Relaxed point defects in YSc2N3 (P-3m1)

Each is one defect in a periodic cell, named by the atoms that it adds and removes. Nearby atoms may have rearranged, and its site needn't be the most stable one. Unless it was free, the lattice is the bulk crystal's, which may come from another functional.

One interstitial P atom (N27PSc18Y9, charge +5), loosely relaxed in HSE06:
55
Lattice="4.9171 -2.8389 -8.0285 0 5.6778 -8.0285 4.9171 2.8389 8.0285" pbc="T T T"
P 4.917 2.839 -13.978
N 4.918 2.836 -12.316
Sc 4.916 0.903 -10.717
Sc 3.243 3.804 -10.715
Sc 6.592 3.807 -10.718
N 4.918 -0.89 -9.502
N 1.693 4.698 -9.493
N 8.15 4.702 -9.507
N 3.276 1.892 -9.44
N 6.555 1.893 -9.436
N 4.916 4.732 -9.437
Y 3.292 0.007 -8.001
Y 6.545 0.011 -8.009
Y 1.658 2.841 -8.008
Y 4.918 2.837 -8.046
Y 8.182 2.844 -8.005
Y 3.285 5.661 -8.011
Y 6.56 5.663 -8
N 4.915 0.97 -6.541
N 3.297 3.773 -6.541
N 6.534 3.773 -6.543
Sc 3.293 1.9 -5.275
Sc 6.546 1.899 -5.276
Sc 4.917 4.716 -5.275
Sc 4.916 -0.562 -5.126
Sc 1.972 4.537 -5.131
Sc 7.861 4.538 -5.124
N 3.263 0.025 -3.976
N 6.568 0.029 -3.972
N 1.659 2.812 -3.969
N 8.179 2.812 -3.975
N 3.31 5.673 -3.969
N 6.528 5.679 -3.979
N 4.917 2.839 -3.936
Sc 1.705 0.987 -2.751
Sc 4.913 6.544 -2.751
Sc 8.123 0.986 -2.747
Sc 4.92 1.004 -2.612
Sc 3.327 3.758 -2.615
Sc 6.504 3.753 -2.61
N 3.266 1.883 -1.368
N 6.569 1.886 -1.37
N 4.921 4.745 -1.369
Y 4.917 2.839 0.099
N 1.363 0.789 1.541
N 8.478 0.784 1.526
N 4.915 0.937 1.48
N 3.268 3.79 1.48
N 6.562 3.789 1.48
N 4.918 6.945 1.536
Sc 3.322 1.916 2.803
Sc 6.507 1.921 2.81
Sc 4.918 4.677 2.805
N 4.92 2.837 4.001
Y 4.924 2.838 7.576

One interstitial P atom (N27PSc18Y9, charge +4, atomic moments summing to 0.7 μB), relaxed in HSE06:
55
Lattice="4.9171 -2.8389 -8.0285 0 5.6778 -8.0285 4.9171 2.8389 8.0285" pbc="T T T"
P 4.906 2.84 -14.018
N 4.911 2.839 -12.354
Sc 4.914 0.903 -10.752
Sc 6.591 3.808 -10.752
Sc 3.247 3.801 -10.749
N 1.686 4.709 -9.552
N 4.917 -0.889 -9.543
N 3.282 1.891 -9.475
N 6.566 1.89 -9.469
N 4.922 4.734 -9.476
N 8.143 4.703 -9.535
Y 4.914 2.842 -8.082
Y 3.289 0.014 -8.046
Y 6.543 0.012 -8.048
Y 1.657 2.847 -8.046
Y 8.184 2.846 -8.046
Y 3.281 5.663 -8.046
Y 6.554 5.666 -8.04
N 4.917 0.968 -6.581
N 3.303 3.768 -6.576
N 6.534 3.774 -6.584
Sc 3.289 1.899 -5.301
Sc 6.546 1.898 -5.311
Sc 4.916 4.715 -5.304
Sc 4.909 -0.56 -5.162
Sc 1.968 4.538 -5.178
Sc 7.855 4.542 -5.154
N 3.271 0.037 -4.012
N 6.569 0.026 -4.012
N 1.659 2.823 -4.009
N 4.919 2.842 -3.968
N 8.181 2.812 -4.01
N 3.302 5.674 -4.012
N 6.52 5.67 -4.007
Sc 1.7 0.974 -2.784
Sc 8.127 0.985 -2.781
Sc 4.923 6.551 -2.784
Sc 3.319 3.759 -2.651
Sc 4.914 1.001 -2.644
Sc 6.503 3.758 -2.649
N 3.263 1.881 -1.403
N 6.565 1.888 -1.411
N 4.921 4.75 -1.399
Y 4.917 2.838 0.057
N 3.264 3.795 1.448
N 1.357 0.784 1.497
N 8.464 0.785 1.499
N 4.919 0.938 1.456
N 6.56 3.786 1.453
N 4.915 6.947 1.495
Sc 3.323 1.915 2.765
Sc 6.51 1.919 2.769
Sc 4.918 4.671 2.766
N 4.914 2.84 3.959
Y 4.926 2.835 7.547

One interstitial P atom (N27PSc18Y9, charge -1), relaxed in HSE06:
55
Lattice="4.9171 -2.8389 -8.0285 0 5.6778 -8.0285 4.9171 2.8389 8.0285" pbc="T T T"
Y 4.914 2.838 -16.045
P 4.925 2.835 -12.172
Sc 4.921 0.774 -10.764
Sc 3.139 3.864 -10.753
Sc 6.709 3.866 -10.763
N 4.932 2.832 -10.539
N 4.915 -0.974 -9.479
N 1.608 4.748 -9.483
N 8.218 4.746 -9.481
N 3.061 1.777 -9.376
N 6.772 1.765 -9.374
N 4.906 4.979 -9.377
Y 4.921 2.84 -8.249
N 4.92 0.974 -6.653
N 6.535 3.768 -6.653
N 3.314 3.763 -6.646
Sc 4.907 -0.75 -5.409
Sc 1.796 4.639 -5.43
Sc 8.023 4.64 -5.409
Sc 3.29 1.906 -5.329
Sc 6.549 1.894 -5.327
Sc 4.91 4.718 -5.328
N 6.581 0.042 -4.056
N 1.664 2.799 -4.05
N 4.913 2.842 -4.073
N 8.169 2.798 -4.057
N 3.326 5.677 -4.052
N 6.518 5.673 -4.051
N 3.262 0.034 -4.05
Sc 1.641 0.942 -2.767
Sc 8.197 0.947 -2.766
Sc 4.923 6.625 -2.765
Sc 4.92 0.959 -2.713
Sc 3.292 3.778 -2.714
Sc 6.543 3.776 -2.71
N 3.283 1.89 -1.474
N 6.555 1.892 -1.476
N 4.921 4.728 -1.473
Y 3.287 0.025 -0.029
Y 6.55 0.021 -0.031
Y 1.667 2.832 -0.029
Y 4.915 2.839 -0.021
Y 8.171 2.833 -0.034
Y 3.296 5.659 -0.029
Y 6.54 5.657 -0.031
N 1.638 0.942 1.408
N 4.916 0.972 1.432
N 8.165 0.965 1.401
N 3.303 3.772 1.435
N 6.531 3.774 1.433
N 4.921 6.621 1.407
Sc 3.29 1.898 2.686
Sc 6.547 1.896 2.68
Sc 4.918 4.716 2.688
N 4.916 2.839 4

One interstitial P atom (N27PSc18Y9, charge +1), loosely relaxed in HSE06:
55
Lattice="4.9171 -2.8389 -8.0285 0 5.6778 -8.0285 4.9171 2.8389 8.0285" pbc="T T T"
Y 4.907 2.849 -16.012
P 4.936 2.836 -11.918
N 6.213 2.105 -10.967
Sc 4.715 0.688 -10.709
Sc 3.082 3.899 -10.695
Sc 6.677 4.109 -10.715
N 4.874 -0.988 -9.465
N 3.223 1.863 -9.459
N 6.432 1.934 -9.545
N 1.615 4.748 -9.456
N 4.921 4.796 -9.457
N 8.208 4.789 -9.462
Y 6.536 -0.009 -8.05
Y 4.854 2.877 -8.033
Y 8.195 2.86 -8.048
N 4.91 0.971 -6.629
N 3.248 3.804 -6.64
N 6.536 3.787 -6.63
Sc 4.928 -0.786 -5.373
Sc 8.065 4.643 -5.367
Sc 3.238 1.877 -5.311
Sc 6.535 1.906 -5.321
Sc 1.781 4.652 -5.316
Sc 4.912 4.776 -5.311
N 1.649 2.673 -4.122
N 3.432 5.76 -4.132
N 3.254 0.012 -4.035
N 6.553 0.089 -4.049
N 8.124 2.802 -4.047
N 4.88 2.862 -4.036
N 6.535 5.695 -4.032
Sc 1.609 0.961 -2.776
Sc 3.246 3.802 -2.801
Sc 4.886 6.644 -2.776
Sc 4.872 1.008 -2.731
Sc 8.171 0.966 -2.746
Sc 6.488 3.797 -2.733
N 3.24 1.931 -1.484
N 6.524 1.916 -1.458
N 4.863 4.749 -1.485
Y 3.255 0.038 -0.014
Y 6.524 0.047 0.007
Y 8.141 2.844 0.005
Y 4.878 2.861 -0.034
Y 6.511 5.683 -0.012
N 1.65 0.998 1.393
N 4.92 0.98 1.394
N 3.24 3.81 1.37
N 6.532 3.771 1.394
N 4.876 6.592 1.395
N 8.202 0.946 1.475
Sc 3.295 1.905 2.678
Sc 6.544 1.902 2.706
Sc 4.916 4.711 2.678
N 4.894 2.855 3.988

One interstitial P atom (N27PSc18Y9, charge +3), loosely relaxed in HSE06:
55
Lattice="4.9171 -2.8389 -8.0285 0 5.6778 -8.0285 4.9171 2.8389 8.0285" pbc="T T T"
P 4.895 2.835 -14.023
N 4.903 2.835 -12.357
Sc 4.914 0.906 -10.755
Sc 3.251 3.8 -10.748
Sc 6.593 3.809 -10.75
N 4.92 -0.887 -9.551
N 1.683 4.717 -9.567
N 3.291 1.889 -9.478
N 6.577 1.89 -9.466
N 4.931 4.738 -9.476
N 8.139 4.703 -9.526
Y 3.284 0.023 -8.055
Y 6.543 0.015 -8.051
Y 4.913 2.846 -8.081
Y 1.658 2.849 -8.047
Y 8.187 2.843 -8.048
Y 3.276 5.661 -8.044
Y 6.552 5.67 -8.039
N 4.92 0.965 -6.581
N 3.31 3.76 -6.575
N 6.535 3.773 -6.59
Sc 3.285 1.896 -5.294
Sc 6.545 1.898 -5.309
Sc 4.916 4.714 -5.299
Sc 4.907 -0.562 -5.161
Sc 1.965 4.538 -5.189
Sc 7.851 4.546 -5.148
N 3.277 0.042 -4.012
N 6.569 0.023 -4.017
N 1.664 2.833 -4.011
N 4.925 2.845 -3.965
N 8.184 2.811 -4.007
N 3.297 5.674 -4.018
N 6.513 5.663 -3.997
Sc 1.696 0.963 -2.781
Sc 8.135 0.983 -2.778
Sc 4.932 6.559 -2.782
Sc 3.314 3.759 -2.651
Sc 4.913 0.998 -2.639
Sc 6.501 3.761 -2.65
N 3.26 1.877 -1.403
N 6.563 1.889 -1.414
N 4.922 4.755 -1.396
Y 4.917 2.838 0.051
N 1.35 0.784 1.493
N 8.453 0.781 1.504
N 4.927 0.939 1.467
N 3.266 3.804 1.455
N 6.56 3.782 1.461
N 4.917 6.946 1.488
Sc 3.323 1.911 2.763
Sc 6.515 1.916 2.77
Sc 4.916 4.666 2.763
N 4.906 2.84 3.952
Y 4.93 2.835 7.554

One interstitial P atom (N27PSc18Y9, atomic moments summing to 0.7 μB), relaxed in HSE06:
55
Lattice="4.9171 -2.8389 -8.0285 0 5.6778 -8.0285 4.9171 2.8389 8.0285" pbc="T T T"
Y 4.915 2.84 -16.033
P 4.919 2.835 -12.157
Sc 4.872 0.724 -10.758
Sc 6.734 3.934 -10.774
Sc 3.102 3.88 -10.734
N 5.048 2.787 -10.549
N 4.907 -0.981 -9.482
N 1.619 4.741 -9.488
N 8.22 4.755 -9.479
N 3.083 1.79 -9.399
N 6.748 1.773 -9.379
N 4.903 4.95 -9.399
Y 4.925 2.833 -8.242
N 6.529 3.773 -6.65
N 4.912 0.975 -6.644
N 3.304 3.769 -6.64
Sc 4.926 -0.744 -5.42
Sc 1.811 4.636 -5.433
Sc 8.019 4.623 -5.416
Sc 3.291 1.903 -5.332
Sc 6.55 1.896 -5.33
Sc 4.914 4.718 -5.33
N 6.577 0.052 -4.06
N 4.907 2.842 -4.07
N 8.165 2.796 -4.056
N 3.31 5.678 -4.052
N 3.262 0.014 -4.039
N 1.648 2.818 -4.046
N 6.53 5.683 -4.041
Sc 1.639 0.947 -2.763
Sc 8.197 0.944 -2.766
Sc 4.915 6.625 -2.764
Sc 4.911 0.965 -2.714
Sc 3.284 3.779 -2.723
Sc 6.536 3.778 -2.716
N 3.276 1.892 -1.471
N 6.553 1.894 -1.473
N 4.916 4.734 -1.474
Y 3.288 0.023 -0.03
Y 6.542 0.028 -0.029
Y 1.661 2.831 -0.03
Y 4.918 2.84 -0.027
Y 8.166 2.835 -0.026
Y 3.296 5.657 -0.031
Y 6.539 5.655 -0.028
N 1.642 0.946 1.411
N 8.186 0.95 1.425
N 4.916 0.969 1.431
N 3.298 3.772 1.425
N 6.539 3.775 1.432
N 4.917 6.619 1.412
Sc 3.3 1.904 2.681
Sc 6.549 1.897 2.683
Sc 4.917 4.713 2.678
N 4.919 2.839 3.997

One interstitial P atom (N27PSc18Y9, charge +2, atomic moments summing to 0.7 μB), relaxed in HSE06:
55
Lattice="4.9171 -2.8389 -8.0285 0 5.6778 -8.0285 4.9171 2.8389 8.0285" pbc="T T T"
P 4.885 2.849 -14.015
N 4.893 2.85 -12.357
Sc 4.915 0.897 -10.748
Sc 3.254 3.797 -10.749
Sc 6.595 3.811 -10.748
N 1.682 4.715 -9.565
N 4.925 -0.889 -9.543
N 3.284 1.884 -9.482
N 6.572 1.888 -9.474
N 4.929 4.743 -9.481
N 8.143 4.697 -9.531
Y 3.288 0.025 -8.056
Y 4.916 2.842 -8.074
Y 6.545 0.018 -8.044
Y 8.185 2.843 -8.042
Y 1.658 2.85 -8.048
Y 3.275 5.659 -8.045
Y 6.547 5.663 -8.048
N 4.916 0.97 -6.594
N 3.308 3.765 -6.572
N 6.533 3.774 -6.596
Sc 3.286 1.896 -5.296
Sc 6.544 1.898 -5.303
Sc 4.918 4.717 -5.3
Sc 4.915 -0.555 -5.164
Sc 1.962 4.543 -5.186
Sc 7.856 4.532 -5.153
N 3.277 0.044 -4.008
N 6.577 0.019 -4.009
N 1.666 2.833 -4.015
N 4.926 2.84 -3.968
N 8.188 2.806 -4.008
N 3.298 5.665 -4.017
N 6.518 5.667 -4.001
Sc 1.691 0.959 -2.784
Sc 8.138 0.979 -2.782
Sc 4.932 6.565 -2.785
Sc 6.505 3.758 -2.653
Sc 4.913 1 -2.645
Sc 3.316 3.759 -2.649
N 3.262 1.881 -1.405
N 6.563 1.89 -1.407
N 4.922 4.752 -1.404
Y 4.914 2.844 0.052
N 1.352 0.783 1.499
N 8.452 0.794 1.506
N 4.929 0.937 1.462
N 3.264 3.79 1.462
N 6.563 3.775 1.461
N 4.904 6.95 1.5
Sc 3.32 1.919 2.757
Sc 6.519 1.915 2.769
Sc 4.915 4.67 2.759
N 4.913 2.84 3.959
Y 4.925 2.835 7.558
